Relaxed point defects in Ti4BN2 (Cmcm)

Each is one defect in a periodic cell, named by the atoms that it adds and removes. Nearby atoms may have rearranged, and its site needn't be the most stable one. Unless it was free, the lattice is the bulk crystal's, which may come from another functional.

W in place of one B atom (B13N28Ti56W), relaxed in r2SCAN:
98
Lattice="0 -9.8793 0 0 0 10.212 -10.6642 4.9397 0" pbc="T T T"
N -6.095 -6.285 0.645
N -3.08 -6.248 0.626
N 0 -6.239 0.593
N -1.537 -1.381 0.604
N -7.585 -1.309 0.626
N -4.569 -1.346 0.645
N -9.127 3.559 0.604
Ti -1.559 -7.537 1.094
Ti -9.105 -2.597 1.094
Ti -4.563 -7.605 1.179
Ti -6.101 -2.665 1.179
Ti -3.074 -2.692 1.167
Ti 0 -2.693 1.154
Ti -7.59 2.248 1.167
W 0 -8.833 2.553
Ti -6.127 -5.516 2.553
Ti -3.068 -5.5 2.553
Ti 0 -5.539 2.553
B -7.747 -3.886 2.553
B -4.617 -3.89 2.553
B -1.533 -3.876 2.553
Ti -1.594 -0.766 2.553
Ti -7.597 -0.56 2.553
Ti -4.538 -0.576 2.553
B -6.047 1.05 2.553
B -9.131 1.064 2.553
B -2.918 1.054 2.553
Ti -9.071 4.174 2.553
Ti -4.563 -7.605 3.927
Ti -6.101 -2.665 3.927
Ti -3.074 -2.692 3.939
Ti -7.59 2.248 3.939
Ti -1.559 -7.537 4.012
Ti 0 -2.693 3.952
Ti -9.105 -2.597 4.012
N -6.095 -6.285 4.461
N -3.08 -6.248 4.48
N 0 -6.239 4.513
N -1.537 -1.381 4.502
N -7.585 -1.309 4.48
N -4.569 -1.346 4.461
N -9.127 3.559 4.502
Ti -7.615 -4.948 5.128
Ti -4.592 -4.934 5.111
Ti -1.531 -4.923 5.116
Ti -9.134 0.017 5.116
Ti -6.072 0.005 5.111
Ti -3.049 -0.009 5.128
Ti 0 -0.014 5.111
N -1.526 -8.531 5.782
N -9.138 -3.592 5.782
N -6.097 -3.591 5.755
N -3.061 -3.598 5.766
N 0 -3.597 5.774
N -7.603 1.341 5.766
N -4.567 1.349 5.755
Ti -3.066 -7.199 6.307
Ti 0 -7.193 6.321
Ti -7.598 -2.26 6.307
Ti -4.579 -2.267 6.295
Ti -1.534 -2.29 6.313
Ti -9.13 2.65 6.313
Ti -6.085 2.673 6.295
B -7.611 -5.984 7.659
B -4.58 -5.979 7.659
B -1.533 -5.976 7.659
Ti -9.13 -4.371 7.659
Ti -6.099 -4.364 7.659
Ti -3.061 -4.369 7.659
Ti 0 -4.38 7.659
B -9.131 -1.036 7.659
B -6.085 -1.04 7.659
B -3.053 -1.045 7.659
B 0 -1.035 7.659
Ti -7.603 0.571 7.659
Ti -4.565 0.576 7.659
Ti -1.534 0.569 7.659
Ti -3.066 -7.199 9.011
Ti 0 -7.193 8.997
Ti -7.598 -2.26 9.011
Ti -4.579 -2.267 9.023
Ti -1.534 -2.29 9.005
Ti -9.13 2.65 9.005
Ti -6.085 2.673 9.023
N -1.526 -8.531 9.536
N -9.138 -3.592 9.536
N 0 -3.597 9.544
N -6.097 -3.591 9.563
N -3.061 -3.598 9.552
N -7.603 1.341 9.552
N -4.567 1.349 9.563
Ti -7.615 -4.948 10.19
Ti -4.592 -4.934 10.207
Ti -1.531 -4.923 10.202
Ti -9.134 0.017 10.202
Ti -6.072 0.005 10.207
Ti -3.049 -0.009 10.19
Ti 0 -0.014 10.207

W in place of one N atom (B14N27Ti56W), relaxed in r2SCAN:
98
Lattice="0 -9.8793 0 0 0 10.212 -10.6642 4.9397 0" pbc="T T T"
N -6.083 -6.287 0.616
N -3.127 -6.317 0.617
N -7.532 -1.379 0.616
N -4.575 -1.348 0.615
N -1.539 -1.343 0.613
N -9.12 3.596 0.612
Ti -1.912 -7.879 1.126
Ti -8.745 -2.943 1.125
Ti -4.644 -7.642 1.158
Ti -6.015 -2.702 1.157
Ti -3.061 -2.661 1.15
Ti -10.662 2.282 1.169
Ti -7.598 2.278 1.151
W -10.658 -1.715 1.484
B -10.661 -3.851 2.45
Ti -9.13 -5.56 2.538
Ti -6.076 -5.517 2.543
Ti -3.005 -5.488 2.525
B -1.612 -3.686 2.528
Ti -4.584 -0.577 2.543
Ti -1.529 -0.62 2.538
Ti -7.655 -0.549 2.524
B -9.049 1.252 2.528
B -4.565 -3.896 2.572
B -6.095 1.042 2.572
B -7.587 -3.96 2.766
B -3.072 0.98 2.765
Ti 0 -5.05 2.954
Ti -4.538 -7.59 3.899
Ti -1.487 -7.562 3.91
Ti -6.122 -2.65 3.899
Ti -9.173 -2.622 3.91
Ti -3.08 -2.631 3.927
Ti -7.579 2.308 3.927
Ti -10.662 2.328 3.977
N -3.024 -6.247 4.44
N -7.636 -1.308 4.44
N -6.076 -6.262 4.451
N -4.583 -1.322 4.451
N -1.535 -1.319 4.479
N -9.124 3.62 4.479
N -10.662 -1.288 4.613
Ti -7.61 -4.898 5.031
Ti -3.049 0.042 5.031
Ti -10.662 -4.914 5.079
Ti -4.56 -4.914 5.058
Ti -6.1 0.026 5.058
Ti -1.552 -4.921 5.241
Ti -9.108 0.017 5.241
N -1.523 -8.521 5.726
N -9.136 -3.581 5.726
N -6.092 -3.578 5.719
N -3.061 -3.559 5.749
N -7.599 1.38 5.749
N -4.567 1.361 5.72
N -10.662 1.392 5.81
Ti -3.042 -7.199 6.267
Ti -10.662 -2.283 6.328
Ti -7.617 -2.259 6.266
Ti -4.585 -2.252 6.277
Ti -1.527 -2.245 6.305
Ti -9.132 2.694 6.305
Ti -6.075 2.687 6.277
B -1.528 -5.987 7.634
Ti -9.127 -4.379 7.623
Ti -6.084 -4.368 7.616
Ti -3.056 -4.359 7.641
B -9.13 -1.048 7.632
Ti -7.604 0.58 7.641
Ti -4.575 0.572 7.616
Ti -1.532 0.562 7.624
B -7.604 -5.988 7.705
B -4.569 -5.98 7.653
B -6.09 -1.04 7.653
B -3.055 -1.048 7.705
Ti -10.661 0.569 7.692
B -10.662 3.9 7.671
Ti -3.084 -7.216 8.968
Ti -7.574 -2.276 8.967
Ti -4.567 -2.288 8.993
Ti -1.519 -2.277 9.015
Ti -9.14 2.663 9.015
Ti -6.092 2.651 8.993
Ti -10.661 -2.306 9.097
N -1.56 -8.581 9.499
N -9.099 -3.642 9.497
N -6.068 -3.615 9.527
N -4.591 1.325 9.527
N -3.04 -3.612 9.552
N -10.661 1.321 9.586
N -7.619 1.328 9.552
Ti -7.566 -5.026 10.058
Ti -4.568 -4.967 10.149
Ti -3.093 -0.085 10.059
Ti -6.091 -0.027 10.15
Ti -1.57 -4.937 10.195
Ti -9.088 0.004 10.196
Ti -10.662 4.924 10.195

Ta in place of one Ti atom (B14N28TaTi55), relaxed in r2SCAN:
98
Lattice="0 -9.8793 0 0 0 10.212 -10.6642 4.9397 0" pbc="T T T"
Ti -7.617 -4.94 0.001
Ti -4.573 -4.939 0
Ti -6.091 0.001 0
Ti -3.048 0 0.001
Ti 0 0 0.004
N -6.094 -6.281 0.644
N -3.051 -6.284 0.642
N 0 -6.285 0.624
N -7.613 -1.344 0.642
N -4.57 -1.342 0.644
N -1.524 -1.344 0.645
N -9.141 3.596 0.645
Ti -4.572 -7.607 1.182
Ti -1.535 -7.618 1.181
Ti -9.129 -2.678 1.181
Ti -6.092 -2.668 1.182
Ti -3.052 -2.665 1.181
Ti 0 -2.669 1.18
Ti -7.613 2.275 1.181
B 0 -8.835 2.553
Ti -9.139 -5.517 2.553
Ti -6.092 -5.514 2.553
Ti -3.057 -5.519 2.553
Ta 0 -5.502 2.553
B -7.615 -3.891 2.553
B -4.57 -3.891 2.553
B -1.538 -3.886 2.553
Ti -7.607 -0.579 2.553
Ti -4.572 -0.574 2.553
Ti -1.525 -0.577 2.553
B -6.094 1.049 2.553
B -3.049 1.049 2.553
B -9.126 1.054 2.553
Ti -4.572 -7.607 3.924
Ti -1.535 -7.618 3.925
Ti -9.129 -2.678 3.925
Ti -6.092 -2.668 3.924
Ti -3.052 -2.665 3.925
Ti 0 -2.669 3.926
Ti -7.613 2.275 3.925
N -6.094 -6.281 4.462
N -3.051 -6.284 4.464
N 0 -6.285 4.482
N -7.613 -1.344 4.464
N -4.57 -1.342 4.462
N -1.524 -1.344 4.461
N -9.141 3.596 4.461
Ti -7.617 -4.94 5.105
Ti -4.573 -4.939 5.106
Ti -1.536 -4.934 5.113
Ti -9.129 0.005 5.113
Ti -6.091 0.001 5.106
Ti -3.048 0 5.105
Ti 0 0 5.102
N -1.524 -8.538 5.754
N -9.14 -3.598 5.754
N -6.094 -3.597 5.753
N -3.05 -3.594 5.754
N 0 -3.595 5.758
N -7.615 1.345 5.754
N -4.57 1.342 5.753
Ti -3.05 -7.213 6.291
Ti 0 -7.213 6.292
Ti -7.614 -2.273 6.291
Ti -4.571 -2.271 6.29
Ti -1.524 -2.269 6.29
Ti -9.14 2.67 6.29
Ti -6.093 2.669 6.29
B -7.617 -5.989 7.659
B -4.571 -5.987 7.659
B -1.526 -5.987 7.659
Ti -9.141 -4.366 7.659
Ti -6.094 -4.367 7.659
Ti -3.049 -4.364 7.659
Ti 0 -4.364 7.659
B -9.138 -1.048 7.659
B -6.093 -1.048 7.659
B -3.047 -1.049 7.659
B 0 -1.049 7.659
Ti -7.615 0.575 7.659
Ti -4.57 0.573 7.659
Ti -1.523 0.574 7.659
Ti -3.05 -7.213 9.027
Ti 0 -7.213 9.026
Ti -7.614 -2.273 9.027
Ti -4.571 -2.271 9.028
Ti -1.524 -2.269 9.028
Ti -9.14 2.67 9.028
Ti -6.093 2.669 9.028
N -1.524 -8.538 9.564
N -9.14 -3.598 9.564
N -6.094 -3.597 9.565
N -3.05 -3.594 9.564
N 0 -3.595 9.56
N -7.615 1.345 9.564
N -4.57 1.342 9.565
Ti -1.536 -4.934 10.205
Ti -9.129 0.005 10.205

Ta in place of one B atom (B13N28TaTi56), relaxed in r2SCAN:
98
Lattice="0 -9.8793 0 0 0 10.212 -10.6642 4.9397 0" pbc="T T T"
Ti -10.662 4.92 0.001
N -6.092 -6.284 0.644
N -3.08 -6.243 0.625
N -1.538 -1.381 0.6
N -10.662 -1.305 0.6
N -7.579 -1.304 0.625
N -4.567 -1.344 0.645
N -9.121 3.559 0.599
Ti -1.583 -7.526 1.089
Ti -9.077 -2.587 1.089
Ti -4.565 -7.605 1.18
Ti -6.095 -2.665 1.18
Ti -3.075 -2.694 1.169
Ti -7.585 2.246 1.169
Ti -10.662 2.251 1.157
Ti -6.125 -5.513 2.554
Ti -3.071 -5.489 2.554
Ta -10.662 -3.885 2.554
B -7.748 -3.883 2.554
B -4.615 -3.887 2.554
B -1.53 -3.872 2.554
Ti -1.608 -0.778 2.554
Ti -10.662 -0.606 2.554
Ti -4.534 -0.573 2.554
Ti -7.588 -0.549 2.554
B -9.129 1.068 2.554
B -6.045 1.053 2.554
B -2.91 1.056 2.554
Ti -9.051 4.163 2.554
Ti -4.564 -7.604 3.928
Ti -6.095 -2.665 3.927
Ti -3.075 -2.693 3.939
Ti -7.584 2.247 3.939
Ti -1.583 -7.526 4.019
Ti -9.076 -2.586 4.019
Ti -10.662 2.252 3.95
N -6.092 -6.284 4.463
N -3.08 -6.243 4.483
N -1.538 -1.381 4.508
N -10.662 -1.305 4.508
N -7.579 -1.303 4.483
N -4.567 -1.344 4.463
N -9.121 3.559 4.508
Ti -7.61 -4.943 5.119
Ti -4.592 -4.933 5.113
Ti -1.525 -4.92 5.115
Ti -9.134 0.019 5.115
Ti -6.067 0.007 5.113
Ti -3.049 -0.004 5.119
Ti -10.661 4.92 5.107
N -1.526 -8.532 5.788
N -9.134 -3.592 5.787
N -6.093 -3.589 5.757
N -3.058 -3.597 5.768
N -10.661 1.343 5.774
N -7.601 1.343 5.768
N -4.566 1.351 5.757
Ti -3.066 -7.197 6.311
Ti -10.661 -2.255 6.317
Ti -7.594 -2.258 6.311
Ti -4.575 -2.264 6.297
Ti -1.531 -2.291 6.315
Ti -9.128 2.648 6.315
Ti -6.084 2.676 6.297
B -7.61 -5.983 7.66
B -4.578 -5.976 7.66
B -1.53 -5.976 7.66
Ti -9.127 -4.368 7.66
Ti -6.097 -4.363 7.66
Ti -3.057 -4.369 7.66
B -9.129 -1.037 7.66
B -6.081 -1.036 7.66
B -3.05 -1.043 7.66
Ti -10.661 0.559 7.66
Ti -7.602 0.571 7.66
Ti -4.562 0.576 7.66
Ti -1.532 0.572 7.66
B -10.662 3.902 7.659
Ti -3.066 -7.198 9.008
Ti -10.661 -2.255 9.002
Ti -7.594 -2.258 9.009
Ti -4.575 -2.264 9.023
Ti -1.531 -2.292 9.005
Ti -9.128 2.648 9.005
Ti -6.085 2.675 9.023
N -1.526 -8.532 9.532
N -9.134 -3.592 9.532
N -10.662 1.343 9.546
N -6.093 -3.589 9.562
N -3.058 -3.597 9.552
N -7.601 1.342 9.552
N -4.566 1.35 9.563
Ti -7.61 -4.944 10.2
Ti -4.592 -4.933 10.207
Ti -1.525 -4.921 10.205
Ti -9.134 0.019 10.205
Ti -6.067 0.006 10.206
Ti -3.049 -0.005 10.2

Ta in place of one N atom (B14N27TaTi56), relaxed in r2SCAN:
98
Lattice="0 -9.8793 0 0 0 10.212 -10.6642 4.9397 0" pbc="T T T"
N -6.08 -6.284 0.615
N -3.122 -6.302 0.614
N -7.537 -1.363 0.614
N -4.58 -1.344 0.615
N -1.539 -1.339 0.608
N -9.12 3.6 0.608
Ti -1.913 -7.864 1.13
Ti -8.745 -2.926 1.13
Ti -3.069 -2.657 1.147
Ti -7.59 2.282 1.147
Ti -4.63 -7.642 1.155
Ti -6.029 -2.702 1.155
Ti -10.662 2.29 1.16
Ta -10.66 -1.772 1.545
Ti -9.123 -5.577 2.54
Ti -6.067 -5.524 2.542
Ti -2.997 -5.483 2.524
B -10.662 -3.895 2.526
B -1.611 -3.675 2.511
Ti -4.592 -0.585 2.542
Ti -1.536 -0.637 2.54
Ti -7.662 -0.544 2.524
B -9.048 1.264 2.511
B -4.566 -3.897 2.568
B -6.094 1.043 2.568
B -7.585 -3.966 2.742
B -3.074 0.974 2.741
Ti -10.662 -0.088 2.953
Ti -4.534 -7.594 3.899
Ti -1.493 -7.576 3.923
Ti -6.125 -2.655 3.899
Ti -9.166 -2.637 3.923
Ti -3.085 -2.636 3.927
Ti -7.574 2.303 3.927
Ti -10.662 2.324 3.975
N -6.073 -6.267 4.45
N -3.023 -6.25 4.44
N -7.636 -1.31 4.439
N -4.587 -1.328 4.45
N -1.539 -1.327 4.481
N -9.121 3.613 4.481
N -10.662 -1.289 4.601
Ti -7.606 -4.906 5.036
Ti -3.053 0.033 5.036
Ti -10.662 -4.916 5.056
Ti -4.559 -4.917 5.06
Ti -6.1 0.022 5.06
Ti -1.549 -4.928 5.243
Ti -9.11 0.011 5.242
N -1.523 -8.529 5.732
N -9.137 -3.589 5.732
N -6.092 -3.581 5.72
N -3.06 -3.563 5.749
N -7.599 1.377 5.749
N -4.567 1.358 5.72
N -10.662 1.392 5.811
Ti -3.043 -7.201 6.269
Ti -10.662 -2.286 6.324
Ti -7.616 -2.261 6.269
Ti -4.587 -2.254 6.276
Ti -1.528 -2.247 6.305
Ti -9.131 2.693 6.305
Ti -6.073 2.686 6.276
B -4.567 -5.978 7.647
B -1.529 -5.982 7.625
Ti -9.126 -4.383 7.624
Ti -6.084 -4.367 7.617
Ti -3.055 -4.356 7.641
B -9.13 -1.043 7.625
B -6.092 -1.038 7.648
Ti -7.604 0.584 7.64
Ti -4.575 0.573 7.617
Ti -1.533 0.557 7.624
B -7.602 -5.987 7.692
B -3.057 -1.047 7.692
Ti -10.662 0.571 7.69
B -10.662 3.898 7.676
Ti -3.077 -7.21 8.969
Ti -7.582 -2.27 8.969
Ti -4.57 -2.28 8.991
Ti -1.52 -2.269 9.013
Ti -9.139 2.671 9.013
Ti -6.089 2.659 8.991
Ti -10.662 -2.316 9.062
N -1.559 -8.577 9.494
N -9.1 -3.638 9.493
N -6.068 -3.609 9.523
N -7.619 1.334 9.55
N -4.591 1.33 9.523
N -3.04 -3.605 9.55
N -10.662 1.324 9.584
Ti -7.567 -5.011 10.078
Ti -3.092 -0.071 10.079
Ti -4.569 -4.959 10.158
Ti -1.572 -4.922 10.199
Ti -9.087 0.018 10.198
Ti -6.09 -0.019 10.158
Ti -10.662 4.938 10.205

Ni in place of one Ti atom (B14N28NiTi55), relaxed in r2SCAN:
98
Lattice="0 -9.8793 0 0 0 10.212 -10.6642 4.9397 0" pbc="T T T"
Ti -10.662 -4.933 0.001
Ti -7.62 -4.935 0.01
Ti -4.565 -4.943 0.003
Ti -1.502 -4.937 0.03
Ti -9.158 0.003 0.03
Ti -6.094 -0.004 0.003
Ti -3.039 0.004 0.01
N -6.092 -6.283 0.647
N -4.567 -1.343 0.647
N -1.519 -1.347 0.644
N -9.14 3.593 0.644
N -3.026 -6.279 0.657
N -10.662 -1.331 0.665
N -7.633 -1.339 0.656
Ti -4.563 -7.605 1.188
Ti -1.485 -7.587 1.194
Ti -6.096 -2.665 1.188
Ti -3.029 -2.683 1.185
Ti -9.175 -2.647 1.194
Ti -10.662 2.277 1.185
Ti -7.63 2.257 1.185
Ti -9.139 -5.52 2.554
Ti -6.101 -5.516 2.554
Ti -3.033 -5.499 2.554
B -10.662 -3.911 2.555
B -7.617 -3.895 2.554
B -4.558 -3.905 2.554
B -1.493 -3.906 2.554
Ti -7.627 -0.559 2.554
Ti -4.558 -0.577 2.554
Ti -1.52 -0.581 2.554
Ni -10.662 -0.455 2.552
B -9.166 1.034 2.554
B -6.102 1.034 2.555
B -3.042 1.044 2.555
Ti -4.563 -7.605 3.92
Ti -1.484 -7.587 3.914
Ti -6.096 -2.665 3.92
Ti -3.029 -2.683 3.922
Ti -9.175 -2.647 3.914
Ti -10.662 2.277 3.923
Ti -7.63 2.257 3.922
N -10.662 -1.331 4.443
N -6.092 -6.282 4.461
N -3.026 -6.279 4.451
N -7.633 -1.339 4.451
N -4.567 -1.343 4.461
N -1.519 -1.347 4.464
N -9.14 3.593 4.464
Ti -10.662 -4.932 5.106
Ti -7.62 -4.934 5.097
Ti -4.565 -4.943 5.104
Ti -1.501 -4.937 5.077
Ti -9.158 0.003 5.077
Ti -6.094 -0.003 5.103
Ti -3.039 0.005 5.096
N -1.518 -8.528 5.745
N -9.141 -3.588 5.744
N -6.094 -3.595 5.749
N -10.662 1.336 5.746
N -4.565 1.344 5.749
N -3.037 -3.602 5.752
N -7.622 1.338 5.752
Ti -3.042 -7.209 6.282
Ti -10.662 -2.273 6.307
Ti -7.617 -2.269 6.282
Ti -4.565 -2.274 6.286
Ti -1.518 -2.27 6.294
Ti -9.141 2.669 6.294
Ti -6.094 2.666 6.286
B -7.612 -5.991 7.66
B -4.569 -5.989 7.66
B -1.52 -5.987 7.661
Ti -9.134 -4.367 7.66
Ti -6.091 -4.362 7.66
Ti -3.042 -4.37 7.66
B -3.047 -1.052 7.661
B -9.139 -1.048 7.661
B -6.09 -1.05 7.66
Ti -10.662 0.571 7.66
Ti -7.617 0.569 7.66
Ti -4.569 0.577 7.66
Ti -1.525 0.572 7.66
B -10.662 3.899 7.66
Ti -3.042 -7.21 9.037
Ti -10.662 -2.273 9.014
Ti -7.617 -2.27 9.037
Ti -4.565 -2.275 9.034
Ti -1.518 -2.271 9.026
Ti -9.141 2.669 9.026
Ti -6.094 2.665 9.034
N -1.518 -8.528 9.575
N -9.141 -3.589 9.576
N -6.094 -3.596 9.571
N -3.037 -3.602 9.568
N -10.662 1.336 9.573
N -7.622 1.338 9.568
N -4.565 1.344 9.571

Ni in place of one B atom (B13N28NiTi56), relaxed in r2SCAN:
98
Lattice="0 -9.8793 0 0 0 10.212 -10.6642 4.9397 0" pbc="T T T"
Ti -4.58 -4.937 0.001
Ti -6.079 0.003 0.001
N -6.098 -6.282 0.647
N -3.063 -6.266 0.636
N -1.521 -1.352 0.634
N -10.662 -1.329 0.612
N -7.596 -1.325 0.635
N -4.561 -1.342 0.647
N -9.138 3.587 0.634
Ti -1.548 -7.562 1.134
Ti -9.111 -2.621 1.133
Ti -4.571 -7.605 1.181
Ti -6.089 -2.665 1.181
Ti -3.052 -2.675 1.179
Ti -10.662 2.26 1.17
Ti -7.607 2.264 1.179
Ti -9.14 -5.589 2.554
Ti -6.118 -5.514 2.554
Ti -3.056 -5.504 2.554
B -7.668 -3.873 2.554
B -4.59 -3.893 2.554
B -1.524 -3.89 2.554
Ni -10.66 -3.806 2.554
Ti -10.662 -0.603 2.554
Ti -7.604 -0.564 2.554
Ti -4.541 -0.574 2.554
Ti -1.518 -0.646 2.554
B -6.07 1.047 2.554
B -9.136 1.051 2.554
B -2.992 1.066 2.554
Ti -4.571 -7.605 3.926
Ti -6.089 -2.665 3.926
Ti -3.051 -2.675 3.929
Ti -10.662 2.26 3.937
Ti -7.607 2.264 3.929
Ti -1.548 -7.562 3.974
Ti -9.11 -2.621 3.975
N -6.098 -6.282 4.461
N -3.063 -6.266 4.472
N -1.521 -1.352 4.474
N -10.662 -1.328 4.496
N -7.596 -1.325 4.473
N -4.561 -1.342 4.461
N -9.138 3.587 4.474
Ti -7.624 -4.944 5.118
Ti -4.58 -4.937 5.106
Ti -1.525 -4.929 5.111
Ti -9.134 0.011 5.111
Ti -6.079 0.003 5.107
Ti -3.035 -0.004 5.118
Ti -10.661 4.914 5.177
N -1.522 -8.531 5.761
N -9.137 -3.592 5.762
N -6.092 -3.595 5.752
N -3.05 -3.598 5.758
N -10.662 1.335 5.764
N -7.609 1.341 5.759
N -4.567 1.345 5.752
Ti -3.058 -7.207 6.3
Ti -10.662 -2.267 6.305
Ti -7.601 -2.267 6.3
Ti -4.568 -2.271 6.291
Ti -1.523 -2.282 6.298
Ti -9.137 2.658 6.298
Ti -6.091 2.668 6.291
B -7.613 -5.991 7.66
B -4.576 -5.986 7.66
B -1.528 -5.984 7.66
Ti -9.128 -4.367 7.66
Ti -6.095 -4.366 7.66
Ti -3.055 -4.371 7.66
B -3.046 -1.051 7.66
B -9.131 -1.044 7.66
B -6.083 -1.046 7.66
Ti -10.662 0.562 7.66
Ti -7.604 0.569 7.66
Ti -4.564 0.574 7.66
Ti -1.531 0.573 7.66
B -10.662 3.902 7.66
Ti -3.058 -7.207 9.02
Ti -10.662 -2.267 9.015
Ti -7.601 -2.267 9.02
Ti -4.568 -2.272 9.029
Ti -1.523 -2.282 9.022
Ti -9.137 2.658 9.022
Ti -6.091 2.668 9.029
N -1.522 -8.532 9.559
N -9.137 -3.592 9.558
N -6.092 -3.595 9.567
N -3.051 -3.599 9.561
N -10.662 1.334 9.555
N -7.609 1.341 9.561
N -4.567 1.344 9.568
Ti -10.662 4.914 10.143
Ti -7.624 -4.944 10.201
Ti -1.525 -4.93 10.209
Ti -9.134 0.01 10.208
Ti -3.035 -0.004 10.201

Ni in place of one N atom (B14N27NiTi56), relaxed in r2SCAN:
98
Lattice="0 -9.8793 0 0 0 10.212 -10.6642 4.9397 0" pbc="T T T"
Ti 0 -9.86 0.014
Ti -1.564 -4.95 0.017
Ti -9.1 -0.011 0.017
N -6.098 -6.287 0.62
N -3.108 -6.299 0.625
N -7.556 -1.359 0.625
N -4.566 -1.348 0.62
N -1.536 -1.339 0.623
N -9.128 3.6 0.623
Ti -1.882 -7.829 1.159
Ti -4.643 -7.635 1.16
Ti -8.782 -2.89 1.159
Ti -6.021 -2.696 1.16
Ti -3.049 -2.663 1.162
Ti 0 -2.649 1.186
Ti -7.616 2.277 1.162
Ni 0 -6.808 1.423
B 0 -8.778 2.369
Ti -9.14 -5.517 2.538
Ti -6.08 -5.516 2.544
Ti -3.039 -5.489 2.536
Ti -4.584 -0.577 2.544
Ti -1.524 -0.578 2.538
Ti -7.625 -0.549 2.536
B -4.574 -3.889 2.569
B -1.586 -3.76 2.557
B -6.09 1.05 2.569
B -9.079 1.179 2.557
B -7.583 -3.944 2.737
B -3.082 0.995 2.737
Ti 0 -5.191 2.788
Ti -4.551 -7.588 3.905
Ti -1.499 -7.575 3.893
Ti -9.165 -2.635 3.893
Ti -6.113 -2.648 3.905
Ti -3.069 -2.631 3.924
Ti -7.595 2.308 3.924
Ti 0 -2.612 3.96
N -3.034 -6.252 4.444
N -7.63 -1.313 4.444
N -6.085 -6.261 4.454
N 0 -6.237 4.512
N -4.579 -1.321 4.454
N -1.531 -1.315 4.471
N -9.133 3.624 4.471
Ti -7.616 -4.899 5.031
Ti -3.048 0.041 5.031
Ti 0 -9.864 5.105
Ti -4.564 -4.915 5.072
Ti -6.1 0.024 5.072
Ti -1.537 -4.916 5.175
Ti -9.128 0.023 5.175
N -1.525 -8.516 5.723
N -9.139 -3.576 5.723
N -6.094 -3.577 5.726
N -3.056 -3.563 5.749
N -7.608 1.377 5.749
N -4.57 1.363 5.726
N 0 -3.561 5.79
Ti -3.038 -7.196 6.264
Ti 0 -7.206 6.309
Ti -7.626 -2.256 6.264
Ti -4.58 -2.253 6.28
Ti -1.524 -2.253 6.301
Ti -9.14 2.687 6.301
Ti -6.084 2.686 6.28
B -4.572 -5.979 7.646
B -1.53 -5.991 7.636
Ti -9.139 -4.362 7.631
Ti -6.092 -4.365 7.623
Ti -3.045 -4.362 7.645
B -9.134 -1.052 7.636
B -6.092 -1.039 7.646
Ti -7.619 0.578 7.645
Ti -4.573 0.575 7.623
Ti -1.525 0.578 7.631
B -7.616 -5.984 7.714
Ti 0 -4.382 7.689
B -3.049 -1.044 7.714
B 0 -1.043 7.657
Ti -3.079 -7.216 8.984
Ti -7.585 -2.277 8.984
Ti -4.559 -2.292 9
Ti -1.511 -2.284 9.024
Ti -6.105 2.648 9
Ti -9.153 2.655 9.024
Ti 0 -7.24 9.057
N -1.559 -8.564 9.525
N -9.105 -3.624 9.525
N -6.071 -3.613 9.531
N -4.593 1.327 9.531
N 0 -3.653 9.616
N -3.037 -3.617 9.562
N -7.627 1.322 9.562
Ti -7.579 -5.017 10.068
Ti -3.085 -0.077 10.068
Ti -4.573 -4.964 10.161
Ti -6.091 -0.025 10.161

Ca in place of one Ti atom (B14CaN28Ti55), relaxed in r2SCAN:
98
Lattice="0 -9.8793 0 0 0 10.212 -10.6642 4.9397 0" pbc="T T T"
Ti -7.587 -4.94 0
Ti -4.571 -4.94 0
Ti -1.525 -4.94 0
Ti -9.139 0 0
Ti -6.094 0 0
Ti -3.077 0 0
Ca 0 0 0
N -6.09 -6.288 0.65
N -3.056 -6.278 0.642
N 0 -6.29 0.644
N -7.608 -1.338 0.642
N -4.574 -1.348 0.65
N -1.61 -1.421 0.68
N -9.054 3.518 0.68
Ti -4.573 -7.609 1.184
Ti -1.553 -7.577 1.174
Ti -6.091 -2.669 1.184
Ti -3.085 -2.699 1.2
Ti 0 -2.695 1.199
Ti -9.112 -2.637 1.174
Ti -7.58 2.24 1.2
B -7.617 -3.891 2.535
B -3.047 1.048 2.535
Ti -9.129 -5.53 2.566
Ti -6.095 -5.518 2.559
Ti -3.055 -5.516 2.56
Ti 0 -5.52 2.558
B -4.58 -3.902 2.576
B -1.528 -3.906 2.571
Ti -7.609 -0.576 2.56
Ti -4.569 -0.579 2.559
Ti -1.535 -0.59 2.566
B -9.137 1.034 2.571
B -6.084 1.037 2.576
B 0 -8.815 2.652
Ti -4.571 -7.609 3.923
Ti -1.524 -7.603 3.932
Ti -9.14 -2.663 3.932
Ti -6.094 -2.669 3.923
Ti -3.053 -2.676 3.926
Ti 0 -2.678 3.922
Ti -7.611 2.264 3.926
N -6.093 -6.284 4.463
N -3.052 -6.279 4.461
N 0 -6.279 4.466
N -7.612 -1.339 4.461
N -4.571 -1.345 4.463
N -1.525 -1.349 4.461
N -9.139 3.591 4.461
Ti -7.614 -4.94 5.106
Ti -4.577 -4.94 5.106
Ti -1.526 -4.94 5.106
Ti -9.139 0 5.106
Ti -6.087 0 5.106
Ti -3.051 0 5.106
Ti 0 0 5.106
N -6.093 -3.595 5.749
N 0 -3.6 5.746
N -4.571 1.345 5.749
N -1.525 -8.531 5.751
N -9.139 -3.591 5.751
N -3.052 -3.6 5.751
N -7.612 1.339 5.751
Ti -3.053 -7.203 6.286
Ti 0 -7.202 6.29
Ti -7.611 -2.264 6.286
Ti -4.571 -2.27 6.289
Ti -1.524 -2.277 6.28
Ti -9.14 2.663 6.28
Ti -6.094 2.669 6.289
B -4.58 -5.977 7.636
B -1.528 -5.974 7.641
Ti -9.129 -4.35 7.646
B 0 -1.064 7.56
B -9.137 -1.034 7.641
B -6.084 -1.037 7.636
Ti -1.535 0.59 7.646
B -7.617 -5.988 7.677
Ti -6.095 -4.361 7.653
Ti -3.055 -4.363 7.652
Ti 0 -4.359 7.654
B -3.047 -1.048 7.677
Ti -7.609 0.576 7.652
Ti -4.569 0.579 7.653
Ti -3.085 -7.18 9.012
Ti 0 -7.184 9.013
Ti -4.573 -2.271 9.028
Ti -1.553 -2.302 9.038
Ti -7.58 -2.24 9.012
Ti -9.112 2.637 9.038
Ti -6.091 2.669 9.028
N -1.61 -8.458 9.532
N -9.054 -3.518 9.532
N -6.09 -3.592 9.562
N -3.056 -3.601 9.57
N 0 -3.59 9.568
N -7.608 1.338 9.57
N -4.574 1.348 9.562
